Relaxed structures: P42/mnm SnO2(101) on R-3m RbDyO2(0001)

3 cells of SnO2(101) on 8 of RbDyO2(0001), with [10-1] along [1-100]; the film is strained by +4.8% and −2.7% in the plane and −0.6% along its normal. The learned potential PET-MAD placed the film on the substrate, for up to three pairs of terminations. DFT then relaxed up to 6 Å on each side of the interface, with the rest of the substrate held and the rest of the film rigid, and the same atoms of each slab alone.

The interface (24 Dy, 132 O, 24 Rb and 42 Sn atoms), relaxed in r2SCAN+rVV10:
222
Lattice="-5.1997 -3.002 0 6.9329 -12.0081 0 0 0 53.76" pbc="T T F"
Rb 3.336 -12.085 7.275
Rb 1.603 -9.084 7.275
Rb -0.13 -6.082 7.275
Rb -1.863 -3.079 7.275
O 5.131 -13.046 9.111
O 3.398 -10.044 9.111
O 1.665 -7.042 9.111
O -0.069 -4.04 9.111
O 1.774 -12.982 9.221
O 0.041 -9.98 9.221
O -1.693 -6.978 9.221
O -3.426 -3.976 9.221
Dy 5.206 -11.001 10.205
Dy 3.473 -7.999 10.205
Dy 1.74 -4.997 10.205
Dy 0.006 -1.995 10.205
Dy 3.45 -14.016 10.353
Dy 1.717 -11.014 10.353
Dy -0.016 -8.012 10.353
Dy -1.749 -5.01 10.353
O 6.893 -12.029 11.421
O 5.16 -9.027 11.421
O 3.427 -6.024 11.421
O 1.693 -3.022 11.421
O 3.487 -11.993 11.474
O 1.754 -8.991 11.474
O 0.02 -5.989 11.474
O -1.713 -2.987 11.474
Rb 1.733 -13.009 13.52
Rb 0 -10.007 13.52
Rb 3.466 -10.007 13.52
Rb -1.733 -7.005 13.52
Rb 1.733 -7.005 13.52
Rb -3.466 -4.003 13.52
Rb 0 -4.003 13.52
Rb -1.733 -1.001 13.52
O 1.733 -11.007 15.614
O 5.2 -11.007 15.614
O 0 -8.005 15.614
O 3.466 -8.005 15.614
O -1.733 -5.003 15.614
O 1.733 -5.003 15.614
O -3.466 -2.001 15.614
O 0 -2.001 15.614
Dy 3.466 -12.008 16.758
Dy 1.733 -9.006 16.758
Dy 5.2 -9.006 16.758
Dy 0 -6.004 16.758
Dy 3.466 -6.004 16.758
Dy -1.733 -3.002 16.758
Dy 1.733 -3.002 16.758
Dy 0 0 16.758
O 1.733 -13.009 17.902
O 0 -10.007 17.902
O 3.466 -10.007 17.902
O -1.733 -7.005 17.902
O 1.733 -7.005 17.902
O -3.466 -4.003 17.902
O 0 -4.003 17.902
O -1.733 -1.001 17.902
Rb 1.733 -11.007 19.996
Rb 5.2 -11.007 19.996
Rb 0 -8.005 19.996
Rb 3.466 -8.005 19.996
Rb -1.733 -5.003 19.996
Rb 1.733 -5.003 19.996
Rb -3.466 -2.001 19.996
Rb 0 -2.001 19.996
O 1.711 -9.027 22.038
O -0.028 -6.017 22.028
O -1.764 -3.013 22.039
O 0.036 -11.997 22.104
O 3.441 -12.026 22.05
O -1.698 -8.987 22.087
O -3.436 -5.979 22.09
O -5.169 -2.984 22.106
Dy 3.473 -10.009 23.194
Dy 1.74 -7.003 23.167
Dy 0.005 -3.997 23.163
Dy -1.73 -0.997 23.189
Dy 1.724 -13.016 23.334
Dy -0.007 -10.014 23.317
Dy -1.742 -7.01 23.308
Dy -3.479 -4.008 23.318
O 1.684 -5.03 24.243
O 5.149 -11.041 24.284
O 0.058 -7.964 24.349
O 3.417 -8.027 24.253
O -0.051 -2.039 24.272
O 1.794 -10.977 24.369
O -1.669 -4.963 24.359
O -3.398 -1.973 24.378
Rb 1.821 -8.935 26.33
Rb 0.102 -5.903 26.291
Rb -1.622 -2.962 26.324
Rb 3.587 -12.004 26.4
O 3.176 -14.138 28.821
O 5.522 -12.316 28.842
O 0.861 -10.161 28.859
O 3.211 -8.312 28.868
O -1.456 -6.146 28.852
O 0.89 -4.31 28.851
Sn 1.375 -13.857 29.759
Sn 2.632 -10.024 29.822
Sn -0.94 -9.849 29.772
Sn 0.311 -6.013 29.827
Sn -3.256 -5.852 29.767
Sn -1.999 -2.009 29.815
O 2.352 -12.008 30.492
O 4.717 -10.096 30.496
O 0.033 -7.997 30.497
O 2.399 -6.084 30.497
O -2.284 -3.992 30.494
O 0.088 -2.084 30.49
O 1.96 -14.396 31.612
O 4.755 -13.234 31.647
O -0.358 -10.388 31.624
O -2.671 -6.384 31.621
O 2.445 -9.237 31.652
O 0.131 -5.226 31.654
Sn 2.907 -12.696 32.397
Sn 4.399 -9.252 32.399
Sn 0.598 -8.691 32.398
Sn 2.088 -5.247 32.4
Sn -1.718 -4.685 32.397
Sn -0.225 -1.246 32.397
O 1.104 -12.186 33.206
O 3.926 -11.073 33.204
O -1.207 -8.18 33.205
O 1.615 -7.069 33.203
O -3.521 -4.177 33.205
O -0.698 -3.065 33.204
O 3.491 -13.458 34.224
O 1.18 -9.455 34.224
O 4.02 -8.361 34.226
O -1.131 -5.452 34.224
O 1.709 -4.359 34.226
O -0.602 -0.356 34.226
Sn 4.511 -11.806 35.033
Sn 0.755 -11.306 35.033
Sn 2.2 -7.804 35.033
Sn -1.556 -7.304 35.033
Sn -0.111 -3.801 35.033
Sn -3.867 -3.301 35.033
O 2.691 -11.251 35.84
O 5.528 -10.153 35.843
O 0.38 -7.248 35.84
O 3.217 -6.151 35.843
O -1.931 -3.246 35.84
O 0.906 -2.148 35.843
O 5.117 -12.519 36.864
O 0.446 -10.425 36.866
O 2.806 -8.517 36.864
O -1.865 -6.422 36.866
O 0.495 -4.514 36.864
O -4.176 -2.42 36.866
Sn 6.137 -10.868 37.674
Sn 2.38 -10.368 37.673
Sn 3.826 -6.865 37.674
Sn 0.069 -6.365 37.673
Sn 1.515 -2.862 37.674
Sn -2.242 -2.362 37.673
O 1.954 -12.217 38.483
O 4.316 -10.313 38.48
O -0.357 -8.214 38.483
O 2.005 -6.31 38.48
O -2.668 -4.212 38.483
O -0.306 -2.307 38.48
O 1.543 -14.583 39.504
O -0.768 -10.58 39.504
O 2.072 -9.486 39.506
O -3.079 -6.577 39.504
O -0.239 -5.484 39.506
O -2.55 -1.481 39.506
Sn 2.563 -12.931 40.314
Sn 4.006 -9.429 40.314
Sn 0.252 -8.929 40.314
Sn 1.695 -5.427 40.314
Sn -2.059 -4.926 40.314
Sn -0.616 -1.424 40.314
O 0.742 -12.376 41.12
O 3.58 -11.278 41.123
O -1.569 -8.373 41.12
O 1.269 -7.276 41.123
O -3.88 -4.371 41.12
O -1.042 -3.273 41.123
O 3.149 -13.667 42.135
O 5.974 -12.554 42.135
O 0.838 -9.665 42.135
O 3.663 -8.552 42.135
O -1.473 -5.662 42.135
O 1.352 -4.549 42.135
Sn 4.161 -12.052 42.957
Sn 0.368 -11.488 42.957
Sn 1.85 -8.049 42.957
Sn -1.943 -7.486 42.957
Sn -0.461 -4.046 42.957
Sn -4.254 -3.483 42.957
O 2.316 -11.484 43.685
O 5.137 -10.364 43.686
O 0.005 -7.482 43.685
O 2.826 -6.362 43.686
O -2.306 -3.479 43.685
O 0.515 -2.359 43.686
O 4.727 -12.741 44.847
O 0.052 -10.649 44.844
O 2.416 -8.738 44.847
O -2.259 -6.646 44.844
O 0.106 -4.736 44.847
O -4.57 -2.643 44.844
Sn 5.707 -10.88 45.557
Sn 2.157 -10.735 45.556
Sn 3.396 -6.877 45.557
Sn -0.154 -6.732 45.556
Sn 1.085 -2.875 45.557
Sn -2.465 -2.729 45.556
O 1.574 -12.446 46.437
O 3.932 -10.521 46.438
O -0.737 -8.444 46.437
O 1.621 -6.519 46.438
O -3.047 -4.441 46.437
O -0.69 -2.516 46.438

The strained slab of P42/mnm SnO2(101) alone (84 O and 42 Sn atoms), relaxed in r2SCAN+rVV10:
126
Lattice="-5.1997 -3.002 0 6.9329 -12.0081 0 0 0 30.72" pbc="T T F"
O 5.523 -12.284 6.605
O 0.851 -10.197 6.607
O 3.212 -8.281 6.606
O -1.459 -6.195 6.606
O 0.901 -4.278 6.605
O -3.77 -2.192 6.607
Sn 1.388 -13.848 7.482
Sn 2.63 -9.993 7.482
Sn -0.923 -9.845 7.483
Sn 0.318 -5.991 7.482
Sn -3.233 -5.843 7.482
Sn -1.992 -1.988 7.482
O 2.368 -11.988 8.188
O 4.73 -10.075 8.188
O 0.058 -7.985 8.188
O 2.418 -6.073 8.188
O -2.254 -3.982 8.188
O 0.109 -2.069 8.188
O 1.95 -14.369 9.345
O 4.771 -13.249 9.346
O -0.361 -10.366 9.345
O 2.46 -9.246 9.345
O -2.672 -6.363 9.345
O 0.149 -5.244 9.345
Sn 2.929 -12.68 10.079
Sn 4.412 -9.243 10.079
Sn 0.618 -8.678 10.079
Sn 2.101 -5.24 10.079
Sn -1.693 -4.675 10.079
Sn -0.21 -1.238 10.079
O 1.119 -12.175 10.894
O 3.944 -11.063 10.895
O -1.192 -8.173 10.895
O 1.633 -7.061 10.895
O -3.503 -4.17 10.895
O -0.678 -3.058 10.895
O 3.506 -13.452 11.91
O 1.195 -9.449 11.91
O 4.036 -8.355 11.912
O -1.115 -5.446 11.91
O 1.725 -4.353 11.912
O -0.586 -0.35 11.912
Sn 4.526 -11.8 12.72
Sn 0.77 -11.3 12.719
Sn 2.215 -7.798 12.72
Sn -1.541 -7.298 12.719
Sn -0.095 -3.795 12.72
Sn -3.852 -3.295 12.719
O 2.706 -11.245 13.526
O 5.544 -10.147 13.529
O 0.395 -7.242 13.526
O 3.233 -6.145 13.529
O -1.916 -3.24 13.526
O 0.922 -2.142 13.529
O 5.132 -12.513 14.55
O 0.462 -10.419 14.552
O 2.821 -8.511 14.55
O -1.849 -6.416 14.552
O 0.51 -4.508 14.55
O -4.16 -2.413 14.552
Sn 6.152 -10.862 15.36
Sn 2.396 -10.362 15.36
Sn 3.841 -6.859 15.36
Sn 0.085 -6.359 15.36
Sn 1.53 -2.856 15.36
Sn -2.226 -2.357 15.36
O 1.97 -12.211 16.169
O 4.332 -10.307 16.166
O -0.341 -8.208 16.169
O 2.021 -6.304 16.166
O -2.652 -4.205 16.169
O -0.29 -2.301 16.166
O 1.558 -14.577 17.19
O -0.753 -10.574 17.19
O 2.087 -9.48 17.192
O -3.064 -6.571 17.19
O -0.224 -5.478 17.192
O -2.535 -1.475 17.192
Sn 2.578 -12.925 18
Sn 4.021 -9.423 18
Sn 0.267 -8.923 18
Sn 1.71 -5.421 18
Sn -2.044 -4.92 18
Sn -0.601 -1.418 18
O 0.758 -12.37 18.806
O 3.595 -11.272 18.809
O -1.553 -8.367 18.806
O 1.284 -7.27 18.809
O -3.864 -4.365 18.806
O -1.027 -3.267 18.809
O 3.164 -13.661 19.822
O 5.989 -12.548 19.821
O 0.853 -9.659 19.822
O 3.678 -8.546 19.821
O -1.458 -5.656 19.822
O 1.367 -4.543 19.821
Sn 4.176 -12.046 20.643
Sn 0.383 -11.482 20.643
Sn 1.865 -8.043 20.643
Sn -1.928 -7.479 20.643
Sn -0.445 -4.04 20.643
Sn -4.239 -3.477 20.643
O 2.332 -11.478 21.371
O 5.152 -10.358 21.372
O 0.021 -7.476 21.371
O 2.841 -6.356 21.372
O -2.29 -3.473 21.371
O 0.53 -2.353 21.372
O 4.743 -12.735 22.533
O 0.068 -10.643 22.53
O 2.432 -8.732 22.533
O -2.243 -6.64 22.53
O 0.121 -4.729 22.533
O -4.554 -2.637 22.53
Sn 5.722 -10.874 23.244
Sn 2.172 -10.729 23.242
Sn 3.411 -6.871 23.244
Sn -0.139 -6.726 23.242
Sn 1.1 -2.869 23.244
Sn -2.45 -2.723 23.242
O 1.59 -12.44 24.123
O 3.948 -10.515 24.125
O -0.721 -8.438 24.123
O 1.637 -6.513 24.125
O -3.032 -4.435 24.123
O -0.674 -2.51 24.125
